Relaxed structures from a DFT study of a vacancy of W in free-standing monolayer WSi2N4

They can include metastable forms and reference structures, such as a clean host or a free molecule. Learned potentials proposed many of the starting structures, and made any amorphous part.

A slab (N144Si72W35, charge -1, net moment 1 μB), relaxed in HSE06:
251
Lattice="17.3367 0 0 -8.6683 15.014 0 0 0 23" pbc="T T F"
N 4.331 0.834 8.034
N 7.224 0.835 8.029
N 10.116 0.835 8.031
N 13.009 0.832 8.042
N 15.899 0.826 8.043
N 0.001 3.349 7.997
N 2.888 3.334 8.035
N 5.779 3.337 8.029
N 8.67 3.337 8.028
N 11.561 3.335 8.029
N 14.452 3.328 8.044
N -1.446 5.842 8.024
N 1.446 5.843 8.025
N 4.335 5.838 8.029
N 7.225 5.84 8.028
N 10.114 5.839 8.028
N 13.003 5.836 8.031
N -2.89 8.34 8.026
N -0.001 8.342 8.021
N 2.889 8.34 8.026
N 5.781 8.343 8.031
N 8.669 8.344 8.029
N 11.556 8.343 8.03
N -4.331 10.841 8.024
N -1.444 10.842 8.021
N 1.441 10.841 8.021
N 4.328 10.839 8.026
N 7.225 10.85 8.041
N 10.108 10.852 8.043
N -5.768 13.341 7.997
N -2.885 13.345 8.024
N -0.001 13.346 8.026
N 2.882 13.343 8.025
N 5.76 13.335 7.989
N 8.664 13.356 8.043
N 1.438 0.83 8.051
Si 2.877 1.661 8.539
Si 5.774 1.667 8.528
Si 8.669 1.668 8.527
Si 11.565 1.666 8.53
Si 14.466 1.655 8.547
Si -1.435 4.17 8.524
Si 1.438 4.169 8.524
Si 4.331 4.167 8.528
Si 7.223 4.17 8.526
Si 10.116 4.17 8.526
Si 13.009 4.165 8.529
Si -2.888 6.672 8.527
Si 0 6.674 8.521
Si 2.889 6.672 8.526
Si 5.779 6.673 8.527
Si 8.669 6.676 8.526
Si 11.559 6.673 8.527
Si -4.334 9.177 8.526
Si -1.445 9.175 8.522
Si 1.443 9.174 8.522
Si 4.333 9.174 8.526
Si 7.225 9.183 8.529
Si 10.111 9.184 8.529
Si -5.775 11.687 8.523
Si -2.889 11.677 8.521
Si -0.002 11.677 8.522
Si 2.885 11.675 8.521
Si 5.772 11.683 8.521
Si 8.666 11.701 8.546
Si -4.338 14.175 8.524
Si -1.446 14.18 8.526
Si 1.443 14.179 8.526
Si 4.335 14.171 8.521
Si -0.001 1.675 8.566
Si -7.218 14.175 8.566
Si 7.21 14.172 8.557
N 7.075 14.094 10.247
N 14.492 1.632 10.281
N 2.871 1.658 10.269
N 5.779 1.669 10.259
N 8.671 1.671 10.258
N 11.567 1.67 10.261
N -0.016 1.797 10.258
N -1.442 4.2 10.26
N 1.449 4.191 10.259
N 4.335 4.17 10.259
N 7.226 4.172 10.258
N 10.117 4.17 10.258
N 13.008 4.163 10.26
N -2.891 6.676 10.258
N 0.001 6.686 10.253
N 2.892 6.676 10.257
N 5.782 6.674 10.258
N 8.67 6.676 10.258
N 11.558 6.673 10.258
N -4.332 9.172 10.258
N -1.443 9.176 10.255
N 1.442 9.175 10.255
N 4.331 9.17 10.258
N 7.23 9.182 10.26
N 10.109 9.183 10.26
N -5.753 11.665 10.258
N -2.878 11.672 10.253
N -0.002 11.676 10.255
N 2.874 11.668 10.253
N 5.75 11.66 10.261
N 8.658 11.734 10.28
N -7.12 14.103 10.257
N -4.314 14.173 10.258
N -1.441 14.18 10.257
N 1.438 14.179 10.258
N 4.304 14.164 10.261
W 5.784 0.002 11.5
W 8.667 0.001 11.5
W 11.549 0.001 11.5
W -1.371 2.53 11.5
W 1.416 2.51 11.5
W 4.324 2.496 11.5
W 7.224 2.504 11.5
W 10.119 2.502 11.5
W 13.029 2.489 11.5
W -2.892 5.009 11.5
W 0.003 5.028 11.5
W 2.893 5.009 11.5
W 5.78 5.004 11.5
W 8.671 5.006 11.5
W 11.562 5.002 11.5
W -4.334 7.507 11.5
W -1.444 7.512 11.5
W 1.445 7.511 11.5
W 4.335 7.506 11.5
W 7.227 7.512 11.5
W 10.113 7.512 11.5
W -5.777 10.005 11.499
W -2.885 10.008 11.5
W -0.001 10.009 11.5
W 2.883 10.005 11.5
W 5.775 10.001 11.5
W 8.67 10.039 11.5
W -4.312 12.503 11.499
W -1.441 12.51 11.5
W 1.437 12.508 11.5
W 4.306 12.495 11.5
W 7.166 12.542 11.5
W -7.163 12.562 11.499
W 5.776 14.948 11.5
W -5.786 14.985 11.499
N 14.492 1.631 12.72
N 2.871 1.658 12.731
N 5.779 1.669 12.741
N 8.671 1.671 12.742
N 11.567 1.67 12.74
N -0.015 1.797 12.743
N -1.442 4.2 12.741
N 1.449 4.191 12.741
N 4.335 4.17 12.741
N 7.226 4.172 12.742
N 10.117 4.17 12.742
N 13.008 4.163 12.74
N -2.891 6.676 12.742
N 0.001 6.686 12.747
N 2.892 6.676 12.743
N 5.782 6.674 12.741
N 8.67 6.676 12.742
N 11.558 6.673 12.741
N -4.332 9.173 12.741
N -1.443 9.176 12.745
N 1.442 9.175 12.745
N 4.331 9.17 12.742
N 7.23 9.182 12.739
N 10.109 9.183 12.739
N -5.753 11.665 12.74
N -2.878 11.672 12.746
N -0.002 11.676 12.745
N 2.874 11.668 12.747
N 5.75 11.66 12.739
N 8.658 11.734 12.719
N -7.12 14.103 12.741
N -4.314 14.173 12.741
N -1.441 14.18 12.742
N 1.438 14.179 12.742
N 4.304 14.164 12.74
N 7.074 14.094 12.753
Si -0.001 1.675 14.434
Si -7.218 14.176 14.433
Si 7.21 14.172 14.443
Si 2.877 1.661 14.46
Si 5.774 1.667 14.471
Si 8.669 1.668 14.473
Si 11.565 1.666 14.471
Si 14.466 1.655 14.454
Si -1.435 4.17 14.477
Si 1.438 4.169 14.476
Si 4.331 4.167 14.472
Si 7.223 4.17 14.474
Si 10.116 4.17 14.474
Si 13.009 4.165 14.471
Si -2.888 6.672 14.473
Si 0 6.674 14.479
Si 2.889 6.672 14.474
Si 5.779 6.673 14.473
Si 8.669 6.676 14.474
Si 11.559 6.673 14.472
Si -4.334 9.177 14.473
Si -1.445 9.175 14.477
Si 1.443 9.174 14.477
Si 4.333 9.174 14.473
Si 7.225 9.183 14.47
Si 10.111 9.184 14.47
Si -5.775 11.687 14.476
Si -2.889 11.677 14.478
Si -0.002 11.677 14.477
Si 2.885 11.675 14.479
Si 5.772 11.683 14.479
Si 8.666 11.701 14.453
Si -4.338 14.175 14.475
Si -1.446 14.18 14.474
Si 1.443 14.179 14.473
Si 4.335 14.171 14.479
N 1.438 0.83 14.948
N 4.331 0.834 14.965
N 7.224 0.835 14.971
N 10.116 0.835 14.969
N 13.009 0.832 14.959
N 15.899 0.826 14.958
N 0.001 3.349 15.003
N 2.888 3.334 14.965
N 5.779 3.337 14.971
N 8.67 3.337 14.972
N 11.561 3.335 14.971
N 14.452 3.328 14.957
N -1.446 5.842 14.976
N 1.446 5.843 14.975
N 4.335 5.838 14.971
N 7.225 5.84 14.972
N 10.114 5.839 14.972
N 13.003 5.836 14.969
N -2.891 8.341 14.973
N -0.001 8.343 14.978
N 2.889 8.34 14.974
N 5.781 8.343 14.969
N 8.669 8.344 14.971
N 11.556 8.343 14.969
N -4.332 10.841 14.975
N -1.444 10.842 14.978
N 1.441 10.841 14.979
N 4.328 10.839 14.974
N 7.225 10.85 14.958
N 10.108 10.852 14.956
N -5.768 13.341 15.002
N -2.886 13.345 14.975
N -0.001 13.346 14.974
N 2.882 13.343 14.974
N 5.76 13.335 15.011
N 8.665 13.356 14.956

A slab (N144Si72W35, charge -2, net moment 2 μB), relaxed in r2SCAN+rVV10:
251
Lattice="17.354 0 0 -8.677 15.029 0 0 0 23" pbc="T T F"
N 1.439 0.831 8.032
N 4.333 0.834 8.023
N 7.229 0.835 8.017
N 10.124 0.835 8.017
N 13.02 0.834 8.023
N 15.914 0.831 8.031
N 2.889 3.335 8.023
N 5.783 3.339 8.016
N 8.677 3.34 8.016
N 11.571 3.339 8.016
N 14.465 3.335 8.023
N 0 3.353 7.983
N -1.447 5.849 8.011
N 1.447 5.849 8.011
N 4.338 5.843 8.017
N 7.231 5.844 8.016
N 10.123 5.844 8.016
N 13.016 5.843 8.017
N -2.893 8.349 8.013
N 2.892 8.349 8.014
N 0 8.351 8.01
N 5.786 8.35 8.017
N 8.677 8.351 8.016
N 11.568 8.35 8.017
N -4.335 10.851 8.011
N -1.444 10.853 8.009
N 1.444 10.853 8.01
N 4.335 10.851 8.011
N 7.233 10.859 8.023
N 10.121 10.859 8.023
N -5.773 13.352 7.982
N -2.888 13.357 8.01
N 0 13.359 8.013
N 2.888 13.357 8.011
N 5.773 13.352 7.983
N 8.677 13.367 8.031
Si 2.874 1.659 8.537
Si 5.776 1.666 8.522
Si 8.677 1.668 8.52
Si 11.577 1.666 8.522
Si 14.479 1.659 8.537
Si -1.437 4.172 8.518
Si 1.437 4.172 8.518
Si 4.331 4.169 8.522
Si 7.228 4.173 8.52
Si 10.125 4.173 8.52
Si 13.022 4.169 8.522
Si -2.891 6.678 8.52
Si 0 6.68 8.515
Si 2.89 6.678 8.52
Si 5.783 6.68 8.521
Si 8.677 6.682 8.52
Si 11.57 6.68 8.52
Si -4.339 9.186 8.519
Si -1.446 9.184 8.516
Si 1.446 9.184 8.516
Si 4.338 9.186 8.52
Si 7.232 9.193 8.522
Si 10.122 9.193 8.522
Si -5.783 11.698 8.517
Si -2.892 11.689 8.514
Si 0 11.689 8.516
Si 2.892 11.689 8.515
Si 5.782 11.698 8.518
Si 8.677 11.71 8.537
Si -4.346 14.187 8.517
Si -1.448 14.193 8.519
Si 1.448 14.193 8.519
Si 4.345 14.187 8.518
Si 0 1.675 8.567
Si -7.226 14.191 8.567
Si 7.226 14.191 8.566
N 8.677 1.67 10.25
N -1.448 4.198 10.25
N 1.447 4.198 10.25
N 7.23 4.174 10.249
N 10.124 4.174 10.249
N -2.894 6.683 10.249
N 0 6.692 10.245
N 2.893 6.683 10.249
N 5.785 6.679 10.25
N 8.677 6.68 10.249
N 11.569 6.679 10.25
N -4.336 9.181 10.249
N -1.445 9.185 10.246
N 1.444 9.185 10.247
N 4.335 9.181 10.249
N -5.765 11.676 10.249
N -2.881 11.683 10.244
N 0 11.687 10.246
N 2.881 11.683 10.245
N 5.764 11.676 10.25
N -4.317 14.183 10.249
N -1.442 14.193 10.249
N 1.442 14.193 10.249
N 4.317 14.183 10.25
N 2.864 1.654 10.263
N 5.78 1.67 10.25
N 11.573 1.67 10.251
N 14.489 1.654 10.263
N 0 1.79 10.252
N 4.336 4.171 10.251
N 13.017 4.171 10.251
N 7.233 9.188 10.251
N 10.121 9.188 10.25
N 8.677 11.721 10.263
N -7.127 14.134 10.251
N 7.126 14.134 10.252
W 5.788 0 11.5
W 8.677 -0.001 11.5
W 11.566 0 11.5
W -1.398 2.513 11.5
W 1.398 2.513 11.5
W 4.321 2.495 11.5
W 7.227 2.504 11.5
W 10.126 2.504 11.5
W 13.033 2.495 11.5
W -2.894 5.012 11.5
W 0 5.029 11.501
W 2.893 5.012 11.501
W 5.782 5.007 11.5
W 8.677 5.009 11.5
W 11.571 5.007 11.5
W -4.338 7.514 11.5
W -1.446 7.519 11.5
W 1.446 7.519 11.501
W 4.338 7.514 11.501
W 7.231 7.518 11.5
W 10.122 7.518 11.5
W -5.783 10.017 11.5
W -2.889 10.017 11.5
W 0 10.019 11.5
W 2.888 10.017 11.5
W 5.783 10.017 11.5
W 8.677 10.039 11.5
W -4.322 12.514 11.5
W -1.443 12.521 11.5
W 1.442 12.521 11.5
W 4.321 12.514 11.5
W -7.199 12.562 11.5
W 7.199 12.562 11.5
W -5.802 14.983 11.5
W 5.801 14.983 11.5
N 2.864 1.654 12.737
N 5.78 1.67 12.75
N 11.573 1.67 12.75
N 14.489 1.654 12.738
N 0 1.79 12.749
N 4.336 4.171 12.75
N 7.233 9.188 12.75
N 10.121 9.188 12.75
N 8.677 11.721 12.737
N -7.127 14.134 12.748
N 7.126 14.134 12.749
N 8.677 1.67 12.751
N -1.448 4.198 12.751
N 1.447 4.198 12.751
N 7.23 4.174 12.751
N 10.124 4.174 12.751
N 13.017 4.171 12.75
N -2.894 6.683 12.752
N 0 6.692 12.756
N 2.893 6.683 12.752
N 5.785 6.679 12.751
N 8.677 6.68 12.751
N 11.569 6.679 12.751
N -4.336 9.181 12.751
N -1.445 9.185 12.754
N 1.444 9.185 12.754
N 4.335 9.181 12.752
N -5.765 11.676 12.75
N -2.882 11.683 12.755
N 0 11.687 12.754
N 2.881 11.683 12.756
N 5.765 11.676 12.751
N -4.317 14.183 12.751
N -1.442 14.193 12.751
N 1.442 14.193 12.752
N 4.317 14.183 12.751
Si 0 1.675 14.434
Si -7.226 14.191 14.433
Si 7.226 14.191 14.434
Si 2.874 1.659 14.463
Si 5.776 1.666 14.478
Si 8.677 1.669 14.48
Si 11.577 1.666 14.478
Si 14.479 1.66 14.464
Si -1.437 4.172 14.483
Si 1.437 4.172 14.483
Si 4.331 4.169 14.478
Si 7.228 4.173 14.481
Si 10.125 4.173 14.481
Si 13.022 4.169 14.478
Si -2.891 6.678 14.481
Si 0 6.68 14.486
Si 2.89 6.678 14.482
Si 5.783 6.68 14.48
Si 8.677 6.682 14.481
Si 11.57 6.68 14.48
Si -4.339 9.186 14.481
Si -1.446 9.184 14.485
Si 1.446 9.184 14.485
Si 4.338 9.186 14.481
Si 7.232 9.193 14.478
Si 10.122 9.193 14.478
Si -5.783 11.698 14.482
Si -2.892 11.689 14.486
Si 0 11.689 14.485
Si 2.892 11.689 14.486
Si 5.782 11.698 14.483
Si 8.677 11.71 14.463
Si -4.346 14.187 14.483
Si -1.448 14.193 14.481
Si 1.448 14.193 14.481
Si 4.345 14.187 14.483
N 1.439 0.831 14.969
N 4.333 0.834 14.977
N 7.229 0.835 14.983
N 10.124 0.835 14.984
N 13.02 0.834 14.977
N 15.915 0.831 14.969
N 2.889 3.335 14.977
N 5.783 3.339 14.984
N 8.677 3.34 14.985
N 11.571 3.339 14.984
N 14.465 3.336 14.978
N 0 3.353 15.018
N -1.447 5.849 14.99
N 1.447 5.849 14.99
N 4.338 5.843 14.984
N 7.231 5.844 14.985
N 10.123 5.844 14.985
N 13.015 5.843 14.984
N -2.893 8.349 14.987
N 2.892 8.349 14.988
N 0 8.351 14.991
N 5.786 8.35 14.984
N 8.677 8.351 14.984
N 11.568 8.35 14.983
N -4.335 10.851 14.989
N -1.445 10.853 14.991
N 1.444 10.853 14.991
N 4.335 10.851 14.99
N 7.233 10.859 14.977
N 10.121 10.859 14.977
N -5.774 13.352 15.017
N -2.888 13.357 14.989
N 0 13.359 14.987
N 2.888 13.357 14.989
N 5.773 13.352 15.018
N 8.677 13.367 14.969

A slab (N144Si72W35, charge -2), relaxed in r2SCAN+rVV10:
251
Lattice="17.354 0 0 -8.677 15.029 0 0 0 23" pbc="T T F"
N 1.437 0.835 8.037
N 4.334 0.835 8.02
N 7.23 0.835 8.016
N 10.126 0.835 8.019
N 13.024 0.833 8.031
N 15.914 0.83 8.022
N 2.89 3.339 8.018
N 5.784 3.339 8.016
N 8.678 3.339 8.016
N 11.573 3.337 8.017
N 14.467 3.332 8.031
N 0 3.357 7.979
N 4.338 5.844 8.016
N 7.231 5.843 8.016
N 10.124 5.843 8.016
N 13.016 5.841 8.019
N -1.448 5.851 8.011
N 1.446 5.85 8.013
N 2.891 8.349 8.013
N 5.785 8.349 8.016
N 8.677 8.349 8.016
N 11.568 8.349 8.016
N -2.894 8.35 8.014
N -0.002 8.353 8.009
N 4.333 10.85 8.013
N -4.338 10.853 8.009
N -1.447 10.854 8.01
N 1.441 10.853 8.009
N 7.229 10.855 8.019
N 10.119 10.857 8.02
N 5.768 13.348 7.978
N -5.783 13.357 7.997
N -2.892 13.358 8.009
N -0.002 13.359 8.013
N 2.885 13.356 8.011
N 8.671 13.366 8.036
Si 2.877 1.663 8.533
Si 5.777 1.666 8.521
Si 8.677 1.668 8.52
Si 11.579 1.665 8.524
Si 14.485 1.656 8.546
Si -1.436 4.175 8.516
Si 1.438 4.173 8.518
Si 4.332 4.17 8.522
Si 7.229 4.172 8.52
Si 10.127 4.172 8.52
Si 13.024 4.167 8.523
Si -2.892 6.68 8.52
Si 0 6.681 8.515
Si 2.891 6.679 8.519
Si 5.784 6.679 8.52
Si 8.677 6.681 8.52
Si 11.571 6.679 8.52
Si -4.34 9.188 8.519
Si -1.448 9.186 8.516
Si 1.444 9.184 8.516
Si 4.337 9.185 8.519
Si 7.231 9.191 8.522
Si 10.121 9.192 8.521
Si -5.787 11.699 8.52
Si -2.896 11.691 8.514
Si -0.003 11.689 8.516
Si 2.89 11.687 8.514
Si 5.782 11.696 8.518
Si 8.674 11.706 8.533
Si -4.349 14.19 8.521
Si -1.451 14.192 8.519
Si 1.445 14.192 8.52
Si 4.343 14.184 8.516
Si -0.004 1.679 8.562
Si -7.236 14.196 8.578
Si 7.219 14.192 8.561
N 5.785 1.667 10.249
N 8.679 1.669 10.25
N -0.026 1.808 10.245
N -1.444 4.21 10.25
N 7.233 4.174 10.249
N 10.127 4.172 10.25
N -2.894 6.686 10.249
N 0.001 6.694 10.245
N 2.894 6.683 10.248
N 5.787 6.678 10.249
N 8.678 6.678 10.249
N 11.57 6.677 10.25
N -4.338 9.184 10.249
N -1.447 9.187 10.246
N 1.444 9.185 10.246
N 4.336 9.18 10.248
N 10.124 9.185 10.249
N -5.771 11.679 10.248
N -2.887 11.685 10.245
N -0.003 11.687 10.246
N 2.879 11.68 10.245
N 7.096 14.145 10.244
N -4.324 14.187 10.248
N -1.446 14.192 10.249
N 1.439 14.191 10.249
N 4.308 14.173 10.25
N 14.516 1.638 10.274
N 2.875 1.672 10.256
N 11.58 1.669 10.252
N 1.451 4.191 10.251
N 4.339 4.173 10.251
N 13.021 4.165 10.252
N 7.233 9.184 10.25
N 5.771 11.675 10.251
N 8.665 11.705 10.257
N -7.17 14.158 10.27
W 5.784 -0.001 11.5
W -1.364 2.537 11.5
W 1.431 2.496 11.5
W 4.329 2.496 11.5
W 7.23 2.503 11.5
W 10.13 2.501 11.5
W 13.046 2.487 11.5
W -2.894 5.015 11.5
W 0.004 5.033 11.5
W 2.893 5.011 11.5
W 5.785 5.007 11.5
W 8.68 5.007 11.5
W 11.575 5.004 11.5
W -4.339 7.516 11.5
W -1.446 7.521 11.5
W 1.447 7.519 11.5
W 4.339 7.513 11.5
W 7.233 7.515 11.5
W 10.124 7.515 11.5
W -5.786 10.019 11.5
W -2.892 10.02 11.5
W -0.002 10.019 11.5
W 2.888 10.015 11.5
W 5.783 10.016 11.5
W 8.68 10.032 11.5
W -4.33 12.518 11.5
W -1.447 12.522 11.5
W 1.44 12.519 11.5
W 4.319 12.508 11.5
W 7.228 12.542 11.5
W -7.214 12.567 11.5
W 5.796 14.941 11.5
W -5.814 14.995 11.5
W -0.003 15.027 11.5
W 2.886 15.027 11.5
N 14.516 1.637 12.726
N 2.875 1.672 12.745
N 11.58 1.669 12.748
N 1.451 4.191 12.749
N 13.021 4.165 12.748
N 7.233 9.184 12.75
N 5.771 11.675 12.749
N 8.665 11.705 12.743
N -7.17 14.158 12.731
N 5.785 1.667 12.751
N 8.679 1.669 12.751
N -0.026 1.808 12.756
N -1.444 4.21 12.751
N 4.339 4.173 12.75
N 7.232 4.174 12.751
N 10.127 4.172 12.751
N -2.894 6.686 12.751
N 0.001 6.694 12.756
N 2.894 6.683 12.752
N 5.787 6.678 12.751
N 8.678 6.678 12.751
N 11.57 6.677 12.751
N -4.338 9.184 12.752
N -1.446 9.187 12.754
N 1.444 9.185 12.754
N 4.336 9.18 12.752
N 10.124 9.185 12.751
N -5.771 11.679 12.753
N -2.887 11.685 12.756
N -0.003 11.687 12.754
N 2.879 11.68 12.756
N 7.097 14.146 12.756
N -4.324 14.186 12.753
N -1.446 14.192 12.752
N 1.439 14.191 12.751
N 4.308 14.173 12.75
Si -0.004 1.679 14.439
Si -7.236 14.196 14.423
Si 7.219 14.192 14.439
Si 2.877 1.663 14.468
Si 5.777 1.666 14.48
Si 8.677 1.668 14.48
Si 11.579 1.665 14.477
Si 14.485 1.655 14.455
Si -1.436 4.175 14.485
Si 1.438 4.172 14.482
Si 4.332 4.17 14.479
Si 7.229 4.172 14.481
Si 10.127 4.172 14.481
Si 13.024 4.167 14.477
Si -2.892 6.68 14.481
Si -0.001 6.681 14.486
Si 2.891 6.679 14.481
Si 5.784 6.679 14.48
Si 8.677 6.681 14.481
Si 11.571 6.679 14.48
Si -4.34 9.188 14.482
Si -1.448 9.186 14.485
Si 1.444 9.184 14.485
Si 4.337 9.185 14.481
Si 7.231 9.191 14.478
Si 10.121 9.192 14.479
Si -5.787 11.699 14.48
Si -2.896 11.691 14.487
Si -0.003 11.689 14.485
Si 2.889 11.687 14.486
Si 5.782 11.695 14.482
Si 8.674 11.706 14.468
Si -4.349 14.19 14.48
Si -1.451 14.192 14.482
Si 1.445 14.192 14.481
Si 4.343 14.184 14.484
N 1.437 0.835 14.964
N 4.334 0.835 14.981
N 7.23 0.835 14.985
N 10.126 0.835 14.982
N 13.024 0.833 14.969
N 15.914 0.83 14.979
N 2.89 3.339 14.982
N 5.784 3.339 14.984
N 8.678 3.339 14.984
N 11.573 3.337 14.983
N 14.467 3.332 14.97
N 0 3.357 15.022
N 4.338 5.844 14.984
N 7.231 5.843 14.985
N 10.124 5.843 14.984
N 13.016 5.841 14.982
N -1.448 5.851 14.99
N 1.446 5.85 14.987
N 2.891 8.349 14.987
N 5.785 8.349 14.984
N 8.677 8.349 14.984
N 11.568 8.349 14.984
N -2.894 8.35 14.987
N -0.002 8.353 14.991
N 4.333 10.85 14.987
N -4.338 10.853 14.991
N -1.447 10.854 14.991
N 1.441 10.853 14.991
N 7.229 10.855 14.981
N 10.119 10.857 14.98
N 5.769 13.348 15.021
N -5.783 13.357 15.004
N -2.892 13.358 14.992
N -0.002 13.359 14.987
N 2.885 13.356 14.989
N 8.671 13.366 14.964

A slab (N144Si72W35, charge -2, net moment 2 μB), relaxed in HSE06:
251
Lattice="17.3367 0 0 -8.6683 15.014 0 0 0 23" pbc="T T F"
N 1.437 0.83 8.043
N 4.329 0.833 8.033
N 7.222 0.835 8.026
N 10.114 0.835 8.026
N 13.007 0.833 8.033
N 15.899 0.83 8.043
N 2.886 3.333 8.033
N 5.777 3.336 8.025
N 8.668 3.337 8.024
N 11.559 3.335 8.025
N 14.45 3.333 8.033
N 0 3.352 7.99
N -1.446 5.845 8.02
N 1.446 5.845 8.02
N 4.334 5.837 8.026
N 7.224 5.839 8.024
N 10.113 5.839 8.024
N 13.002 5.837 8.026
N -2.889 8.341 8.021
N 0 8.344 8.017
N 2.889 8.341 8.022
N 5.78 8.342 8.026
N 8.668 8.343 8.025
N 11.557 8.342 8.025
N -4.33 10.84 8.019
N -1.442 10.842 8.017
N 1.442 10.842 8.017
N 4.33 10.84 8.02
N 7.225 10.848 8.033
N 10.111 10.848 8.033
N -5.765 13.338 7.989
N -2.884 13.344 8.019
N 0 13.346 8.021
N 2.884 13.344 8.02
N 5.765 13.338 7.989
N 8.668 13.354 8.042
Si 2.871 1.658 8.548
Si 5.77 1.665 8.531
Si 8.668 1.667 8.529
Si 11.566 1.665 8.532
Si 14.465 1.658 8.548
Si -1.436 4.169 8.527
Si 1.435 4.169 8.527
Si 4.327 4.165 8.531
Si 7.221 4.169 8.529
Si 10.115 4.169 8.529
Si 13.009 4.165 8.532
Si -2.888 6.672 8.528
Si 0 6.674 8.523
Si 2.888 6.672 8.528
Si 5.778 6.673 8.529
Si 8.668 6.676 8.529
Si 11.559 6.673 8.529
Si -4.334 9.177 8.528
Si -1.445 9.175 8.524
Si 1.444 9.175 8.525
Si 4.334 9.177 8.528
Si 7.225 9.184 8.531
Si 10.112 9.184 8.531
Si -5.776 11.686 8.526
Si -2.889 11.677 8.523
Si 0 11.677 8.524
Si 2.888 11.677 8.523
Si 5.776 11.686 8.526
Si 8.668 11.698 8.548
Si -4.34 14.173 8.526
Si -1.446 14.179 8.528
Si 1.446 14.179 8.528
Si 4.34 14.173 8.527
Si 0 1.677 8.576
Si -7.216 14.175 8.575
Si 7.216 14.176 8.576
N 2.859 1.651 10.273
N 5.775 1.669 10.259
N 8.668 1.669 10.258
N 11.561 1.669 10.26
N 14.476 1.651 10.273
N 0 1.803 10.259
N -1.446 4.199 10.259
N 1.446 4.198 10.258
N 4.332 4.167 10.259
N 7.223 4.17 10.258
N 10.114 4.17 10.258
N 13.004 4.167 10.26
N -2.891 6.678 10.257
N 0 6.688 10.253
N 2.891 6.678 10.257
N 5.779 6.672 10.258
N 8.668 6.673 10.258
N 11.557 6.672 10.258
N -4.331 9.171 10.257
N -1.443 9.176 10.254
N 1.443 9.176 10.254
N 4.331 9.172 10.257
N 7.226 9.178 10.259
N 10.111 9.178 10.259
N -5.756 11.662 10.257
N -2.877 11.67 10.252
N 0 11.675 10.254
N 2.877 11.67 10.253
N 5.756 11.663 10.258
N 8.668 11.712 10.273
N -7.107 14.113 10.258
N 7.108 14.113 10.259
N -4.309 14.167 10.258
N -1.44 14.179 10.257
N 1.44 14.179 10.257
N 4.309 14.167 10.258
W 5.784 0 11.5
W 8.668 0 11.5
W 11.553 0 11.5
W -1.397 2.519 11.5
W 1.396 2.519 11.5
W 4.317 2.492 11.5
W 7.221 2.502 11.5
W 10.116 2.502 11.5
W 13.019 2.493 11.501
W -2.892 5.009 11.501
W 0 5.028 11.501
W 2.892 5.009 11.5
W 5.777 5.002 11.5
W 8.668 5.005 11.5
W 11.56 5.002 11.5
W -4.334 7.507 11.5
W -1.445 7.512 11.5
W 1.444 7.512 11.5
W 4.334 7.507 11.5
W 7.225 7.51 11.5
W 10.112 7.51 11.5
W -5.776 10.005 11.5
W -2.885 10.007 11.5
W 0 10.009 11.5
W 2.885 10.007 11.5
W 5.776 10.005 11.5
W 8.668 10.029 11.5
W -7.185 12.545 11.5
W -4.314 12.5 11.5
W -1.44 12.509 11.5
W 1.44 12.509 11.5
W 4.314 12.5 11.5
W 7.185 12.546 11.5
W -5.789 14.963 11.5
W 5.789 14.964 11.5
N 2.859 1.651 12.727
N 5.775 1.668 12.741
N 8.668 1.669 12.742
N 11.561 1.668 12.741
N 14.477 1.651 12.728
N 0 1.802 12.741
N -1.446 4.198 12.743
N 1.446 4.198 12.742
N 4.333 4.167 12.741
N 7.223 4.17 12.743
N 10.114 4.17 12.743
N 13.004 4.167 12.742
N -2.891 6.678 12.743
N 0 6.688 12.748
N 2.891 6.678 12.743
N 5.78 6.672 12.742
N 8.668 6.673 12.742
N 11.557 6.672 12.742
N -4.331 9.171 12.743
N -1.443 9.176 12.746
N 1.443 9.176 12.746
N 4.331 9.172 12.743
N 7.226 9.178 12.741
N 10.111 9.178 12.741
N -5.755 11.662 12.742
N -2.877 11.67 12.747
N 0 11.675 12.746
N 2.877 11.67 12.748
N 5.756 11.663 12.742
N 8.668 11.712 12.727
N -7.107 14.113 12.741
N 7.108 14.113 12.742
N -4.309 14.167 12.742
N -1.44 14.179 12.743
N 1.44 14.179 12.743
N 4.31 14.167 12.743
Si 0 1.676 14.425
Si -7.216 14.175 14.424
Si 7.216 14.176 14.425
Si 2.871 1.658 14.452
Si 5.771 1.665 14.469
Si 8.668 1.667 14.471
Si 11.566 1.665 14.469
Si 14.465 1.658 14.453
Si -1.436 4.169 14.474
Si 1.435 4.169 14.474
Si 4.327 4.165 14.469
Si 7.221 4.169 14.472
Si 10.116 4.169 14.472
Si 13.009 4.165 14.47
Si -2.888 6.672 14.472
Si 0 6.674 14.478
Si 2.888 6.672 14.472
Si 5.778 6.673 14.471
Si 8.668 6.676 14.471
Si 11.559 6.673 14.471
Si -4.334 9.177 14.472
Si -1.445 9.175 14.476
Si 1.444 9.175 14.476
Si 4.334 9.177 14.472
Si 7.225 9.184 14.469
Si 10.112 9.184 14.468
Si -5.775 11.686 14.473
Si -2.888 11.677 14.477
Si 0 11.677 14.476
Si 2.888 11.677 14.477
Si 5.776 11.687 14.474
Si 8.668 11.699 14.452
Si -4.34 14.173 14.473
Si -1.446 14.179 14.472
Si 1.446 14.179 14.472
Si 4.34 14.173 14.474
N 1.438 0.83 14.957
N 4.329 0.833 14.967
N 7.222 0.835 14.975
N 10.114 0.835 14.975
N 13.008 0.833 14.968
N 15.899 0.83 14.958
N 2.886 3.332 14.967
N 5.777 3.335 14.975
N 8.668 3.337 14.976
N 11.559 3.335 14.976
N 14.45 3.332 14.968
N 0 3.352 15.011
N -1.446 5.844 14.981
N 1.446 5.844 14.981
N 4.334 5.837 14.975
N 7.224 5.839 14.976
N 10.113 5.839 14.976
N 13.002 5.837 14.975
N -2.889 8.341 14.979
N 0 8.344 14.983
N 2.889 8.341 14.979
N 5.78 8.342 14.975
N 8.668 8.343 14.975
N 11.557 8.342 14.974
N -4.33 10.84 14.981
N -1.442 10.842 14.983
N 1.442 10.842 14.983
N 4.33 10.84 14.981
N 7.225 10.848 14.967
N 10.111 10.848 14.966
N -5.765 13.338 15.011
N -2.884 13.344 14.981
N 0 13.346 14.979
N 2.884 13.344 14.981
N 5.765 13.338 15.011
N 8.669 13.355 14.957
